Relaxed point defects in RaSi5PN9 (Pmn21)

Each is one defect in a periodic cell, named by the atoms that it adds and removes. Nearby atoms may have rearranged, and its site needn't be the most stable one. Unless it was free, the lattice is the bulk crystal's, which may come from another functional.

One interstitial Cl atom (ClN72P8Ra8Si40, charge -1), loosely relaxed in r2SCAN:
129
Lattice="-8.031 -9.6407 0 8.031 -9.6407 0 -8.031 0 9.8572" pbc="T T T"
N -1.877 -13.255 0.023
N 1.882 -13.257 0.02
N -3.96 -10.865 0
N 3.956 -10.873 0.005
Ra 0.003 -10.844 0.034
N -1.912 -8.46 0.018
N 1.915 -8.461 0.014
N -5.573 -8.252 0.045
N -1.941 -3.694 0.026
N 1.942 -3.694 0.025
Ra 0.009 -15.469 0.128
N 5.498 -8.235 0.055
Si -4.02 -15.51 1.533
Si -4.012 -5.87 1.54
Si -5.551 -13.136 1.603
Si -2.447 -13.118 1.6
Si 2.446 -13.12 1.599
Si -4.001 -10.714 1.612
Si 3.997 -10.717 1.617
Si -2.449 -8.323 1.606
Si 2.448 -8.325 1.603
Si -2.479 -3.495 1.604
Si -5.477 -8.283 1.653
Si 5.46 -8.281 1.663
N -4.003 -13.847 2.02
N -4.028 -4.208 2.02
N -3.964 -9.076 2.124
N 3.954 -9.084 2.142
N 2.584 -6.661 2.147
N -5.43 -11.498 2.21
N -2.587 -11.501 2.235
N 2.582 -11.503 2.234
N -2.586 -6.661 2.153
N -2.603 -1.859 2.214
N -2.654 -16.284 2.265
N -5.384 -6.645 2.257
N -6.698 -13.899 2.722
N -1.333 -13.904 2.741
N 1.328 -13.906 2.735
N -9.392 -9.069 2.719
N -6.677 -9.069 2.719
N -1.33 -9.087 2.746
N 1.322 -9.09 2.738
N -1.331 -4.258 2.722
N -0.002 -16.352 2.98
N -8.031 -11.531 2.978
N -0.002 -11.535 3.017
N 0 -6.721 2.965
Si -1.566 -5.923 3.346
Si 1.567 -5.925 3.345
Si -1.573 -15.561 3.389
P -0.001 -13.15 3.413
Si -9.595 -10.733 3.369
Si -6.468 -10.731 3.368
Si -1.57 -10.743 3.407
Si 1.567 -10.743 3.406
P -8.035 -8.332 3.364
P -0.001 -8.329 3.407
Si -6.462 -5.921 3.386
P 0 -3.503 3.397
N -5.901 -15.66 4.911
N -8.03 -13.317 4.894
N 0.003 -13.335 4.911
N -10.147 -10.855 4.945
N -5.913 -10.851 4.943
N -8.036 -8.526 4.867
N 0.005 -8.484 4.903
N -2.129 -6.015 4.91
Ra -4.028 -18.089 4.987
N -2.113 -15.671 4.957
Ra -4.03 -13.272 4.958
N -2.155 -10.86 4.969
N 2.155 -10.858 4.966
Ra -3.999 -8.445 4.983
N -5.919 -6.031 4.953
Ra -4 -3.633 4.955
Si -6.459 -15.831 6.488
Si -8.029 -13.432 6.507
Si -9.595 -11.003 6.522
Si -6.46 -11.001 6.521
Si -1.573 -10.999 6.54
Si -8.03 -8.611 6.484
Si 0 -8.611 6.526
Si -9.587 -6.182 6.523
Si -6.472 -6.182 6.52
Si -1.57 -6.189 6.487
Si -8.028 -3.781 6.527
Si -6.457 -1.359 6.537
N -8.029 -15.113 6.91
N -8.028 -10.279 6.928
N 0.001 -10.312 6.854
N -8.03 -5.454 6.946
N -6.558 -17.474 7.065
N -9.44 -12.639 7.14
N -6.617 -12.639 7.137
N -9.424 -7.818 7.136
N -6.635 -7.818 7.133
N -1.477 -7.833 7.057
N -1.41 -12.639 7.17
N -6.616 -2.998 7.17
N -5.355 -15.031 7.628
N -10.704 -5.392 7.634
N -5.354 -5.39 7.626
N -2.671 -5.388 7.627
N -13.378 -10.221 7.699
N -10.708 -10.216 7.668
N -5.348 -10.214 7.668
N -2.677 -10.221 7.708
N -12.004 -7.724 7.84
N -4.054 -7.719 7.83
N -4.021 -12.584 7.909
N -4.005 -2.944 7.909
P -4.013 -15.776 8.294
Si -10.481 -13.387 8.31
Si -5.576 -13.385 8.306
Si -2.482 -13.405 8.304
Si -13.569 -8.532 8.3
Si -10.484 -8.547 8.293
Si -5.57 -8.543 8.29
Si -2.483 -8.53 8.311
P -4.015 -6.134 8.289
Si -5.544 -3.766 8.304
P -12.039 -10.976 8.351
P -4.019 -10.975 8.356
Cl -8.07 -18.378 9.322
N -12.032 -5.817 9.774
N -4.034 -5.794 9.766
Ra -8.024 -1.781 9.766
Ra -8.024 -6.142 9.855

One interstitial Cl atom (ClN72P8Ra8Si40, charge +1), loosely relaxed in r2SCAN:
129
Lattice="-8.031 -9.6407 0 8.031 -9.6407 0 -8.031 0 9.8572" pbc="T T T"
Ra 0.002 -15.623 0.034
N -1.887 -13.256 0.012
N 1.888 -13.256 0.011
N -1.941 -8.494 0.015
N 1.941 -8.492 0.014
N -6.094 -8.378 0.009
N 6.094 -8.376 0.01
N -2.009 -3.615 0.013
Cl 0.01 -3.605 0.003
N 2.009 -3.615 0.013
Ra -0.001 -0.695 0.142
Si -4.023 -15.497 1.562
Si -2.445 -13.096 1.587
Si 2.445 -13.097 1.586
Si -4.011 -10.679 1.58
Si 4.011 -10.68 1.58
Si -5.559 -8.257 1.595
Si -2.465 -8.294 1.599
Si 2.463 -8.294 1.599
Si 5.557 -8.256 1.597
Si -4.009 -5.856 1.562
Si -2.482 -3.447 1.647
Si -5.547 -13.087 1.65
N -4.005 -13.825 2
N -4.02 -9.009 2.012
N 4.018 -9.01 2.012
N -4.026 -4.184 2
N -2.606 -16.267 2.197
N -5.427 -11.452 2.22
N -2.593 -11.46 2.199
N 2.592 -11.46 2.199
N -5.425 -6.627 2.195
N -2.598 -6.646 2.187
N 2.596 -6.646 2.185
N -2.605 -1.813 2.221
N -6.683 -13.867 2.738
N -1.34 -13.877 2.731
N 1.338 -13.879 2.728
N -9.368 -9.051 2.717
N -6.696 -9.052 2.715
N -1.341 -9.058 2.732
N 1.339 -9.06 2.731
N -1.348 -4.226 2.739
N 0 -16.331 2.979
N -8.031 -11.497 2.987
N -0.001 -11.521 2.981
N -0.001 -6.698 2.967
Si -1.567 -15.537 3.371
P 0 -13.132 3.396
Si -9.595 -10.712 3.39
Si -6.468 -10.711 3.39
Si -1.558 -10.722 3.379
Si 1.557 -10.723 3.379
P -8.031 -8.297 3.391
P 0 -8.307 3.391
Si -6.464 -5.896 3.37
Si -1.56 -5.902 3.359
Si 1.558 -5.903 3.358
P 0 -3.476 3.388
N -5.913 -15.657 4.928
N -2.131 -15.676 4.934
N -8.032 -13.305 4.884
N 0.002 -13.325 4.89
N -2.118 -10.841 4.947
N 2.119 -10.84 4.946
N -8.032 -8.492 4.888
N 0 -8.499 4.886
N -5.899 -6.035 4.933
N -2.118 -6.018 4.93
Ra -4.011 -3.614 4.945
Ra -4.067 -18.061 4.953
Ra -4.023 -13.251 4.95
N -10.164 -10.821 4.952
N -5.898 -10.819 4.951
Ra -3.968 -8.423 4.951
Si -6.471 -15.81 6.502
Si -8.03 -13.413 6.496
Si -9.596 -10.995 6.518
Si -6.464 -10.995 6.517
Si -1.558 -10.992 6.523
Si 1.56 -10.991 6.523
Si -8.03 -8.602 6.503
Si 0.001 -8.596 6.498
Si -9.595 -6.18 6.501
Si -6.465 -6.18 6.499
Si -1.557 -6.17 6.502
Si -8.03 -3.783 6.505
N -8.029 -15.085 6.922
N -8.03 -10.27 6.926
N 0.001 -10.267 6.937
N -8.03 -5.463 6.912
N -6.614 -17.45 7.119
N -9.442 -12.631 7.13
N -6.617 -12.631 7.129
N -1.427 -12.642 7.115
N -1.416 -7.81 7.12
N -6.603 -3.001 7.114
N -9.438 -7.812 7.155
N -6.622 -7.812 7.154
N -10.715 -5.395 7.634
N -5.346 -5.395 7.634
N -5.361 -15.034 7.655
N -13.386 -10.207 7.662
N -10.714 -10.223 7.663
N -5.346 -10.223 7.662
N -2.673 -10.206 7.663
N -2.667 -5.394 7.655
N -4.024 -12.576 7.905
N -12.046 -7.75 7.894
N -4.015 -7.749 7.896
N -4.005 -2.936 7.905
Si -2.486 -13.382 8.242
Si -5.542 -3.742 8.238
P -4.019 -15.78 8.309
Si -10.475 -13.375 8.299
Si -5.585 -13.374 8.297
P -12.054 -10.963 8.326
P -4.006 -10.963 8.326
Si -10.507 -8.573 8.292
Si -5.553 -8.573 8.291
Si -13.6 -8.536 8.286
Si -2.461 -8.536 8.287
P -4.01 -6.139 8.309
Ra -8.039 -6.517 9.742
N -12.076 -10.8 9.825
N -3.986 -10.797 9.825
N -12.029 -5.935 9.802
N -4.034 -5.931 9.802
Ra -8.03 -10.896 9.854

One interstitial Cl atom (ClN72P8Ra8Si40, atomic moments summing to 0.8 μB), loosely relaxed in r2SCAN:
129
Lattice="-8.031 -9.6407 0 8.031 -9.6407 0 -8.031 0 9.8572" pbc="T T T"
N -1.92 -13.231 0.014
N 1.919 -13.231 0.014
Ra -0.001 -10.818 0.04
N -1.904 -8.453 0.016
N 1.903 -8.454 0.015
N -5.662 -8.43 0.019
N 5.661 -8.431 0.019
Ra 0 -6.095 0.01
N -1.93 -3.679 0.018
N 1.928 -3.679 0.017
Ra 0 -15.248 0.159
Si -4.028 -15.516 1.556
Si -5.567 -13.13 1.599
Si -2.466 -13.107 1.598
Si 2.465 -13.107 1.597
Si -4.006 -10.709 1.594
Si 4.005 -10.709 1.593
Si -2.44 -8.311 1.604
Si 2.438 -8.311 1.603
Si -4.005 -5.875 1.556
Si -2.465 -3.489 1.599
Si -5.495 -8.299 1.651
Si 5.493 -8.299 1.651
N -4.014 -13.849 2.01
N -4.018 -4.209 2.01
N -3.968 -9.059 2.085
N 3.966 -9.059 2.084
N -2.63 -16.296 2.223
N -5.432 -11.49 2.2
N -2.599 -11.492 2.232
N 2.597 -11.492 2.232
N -5.403 -6.655 2.223
N -2.589 -6.662 2.184
N 2.587 -6.662 2.183
N -2.601 -1.85 2.201
N -6.695 -13.9 2.73
N -1.332 -13.905 2.717
N 1.33 -13.906 2.716
N -9.393 -9.068 2.73
N -6.67 -9.068 2.73
N -1.328 -9.084 2.744
N 1.326 -9.084 2.743
N -1.338 -4.26 2.731
N -0.001 -16.348 2.982
N -8.032 -11.534 2.975
N 0 -11.538 2.993
N -0.001 -6.721 2.986
Si -1.57 -15.564 3.377
P -0.001 -13.149 3.396
Si -9.594 -10.737 3.365
Si -6.47 -10.737 3.365
Si -1.564 -10.742 3.392
Si 1.562 -10.741 3.391
P -8.032 -8.328 3.366
P -0.001 -8.329 3.416
Si -6.463 -5.923 3.377
Si -1.564 -5.923 3.372
Si 1.562 -5.923 3.372
P -0.001 -3.505 3.394
N -5.909 -15.673 4.939
N -2.122 -15.671 4.944
N -8.033 -13.331 4.89
Ra -4.038 -13.277 4.943
N -0.001 -13.333 4.893
N -10.154 -10.86 4.938
N -5.909 -10.858 4.937
N -8.032 -8.531 4.865
N -0.001 -8.502 4.913
N -5.91 -6.029 4.943
N -2.123 -6.034 4.94
Ra -3.994 -3.636 4.943
Ra -4.015 -18.079 4.963
N -2.131 -10.859 4.955
N 2.13 -10.857 4.955
Ra -4.015 -8.436 4.967
Si -6.466 -15.832 6.517
Si -8.031 -13.435 6.502
Si -9.593 -11.005 6.512
Si -6.469 -11.005 6.512
Si -1.57 -11.001 6.525
Si 1.57 -11.001 6.525
Si -8.031 -8.611 6.479
Si 0 -8.611 6.534
Si -9.59 -6.184 6.511
Si -6.472 -6.184 6.511
Si -1.565 -6.192 6.517
Si -8.031 -3.785 6.509
N -8.031 -15.109 6.931
N -8.031 -10.28 6.921
N 0 -10.294 6.922
N -8.031 -5.455 6.93
N -6.585 -17.478 7.116
N -9.443 -12.644 7.131
N -6.619 -12.644 7.13
N -9.427 -7.819 7.127
N -6.635 -7.819 7.126
N -1.445 -7.837 7.117
N -1.404 -12.635 7.162
N -6.626 -2.994 7.161
N -5.354 -15.036 7.65
N -10.703 -5.394 7.637
N -5.359 -5.394 7.637
N -13.362 -10.231 7.662
N -10.698 -10.22 7.665
N -5.364 -10.221 7.665
N -2.7 -10.232 7.662
N -2.677 -5.395 7.65
N -12 -7.733 7.838
N -4.063 -7.733 7.839
N -4.017 -12.587 7.893
N -4.014 -2.947 7.893
Si -13.527 -8.557 8.247
Si -2.535 -8.557 8.248
P -4.007 -15.781 8.302
Si -10.493 -13.378 8.294
Si -5.569 -13.378 8.293
Si -2.472 -13.399 8.296
P -12.029 -10.982 8.338
P -4.033 -10.982 8.337
Si -10.471 -8.553 8.291
Si -5.592 -8.553 8.291
P -4.024 -6.14 8.302
Si -5.559 -3.759 8.296
Ra -8.032 -1.696 9.733
Cl -8.031 -18.115 9.801
N -11.99 -10.867 9.841
N -4.072 -10.867 9.84
N -12.027 -5.915 9.794
N -4.037 -5.914 9.794
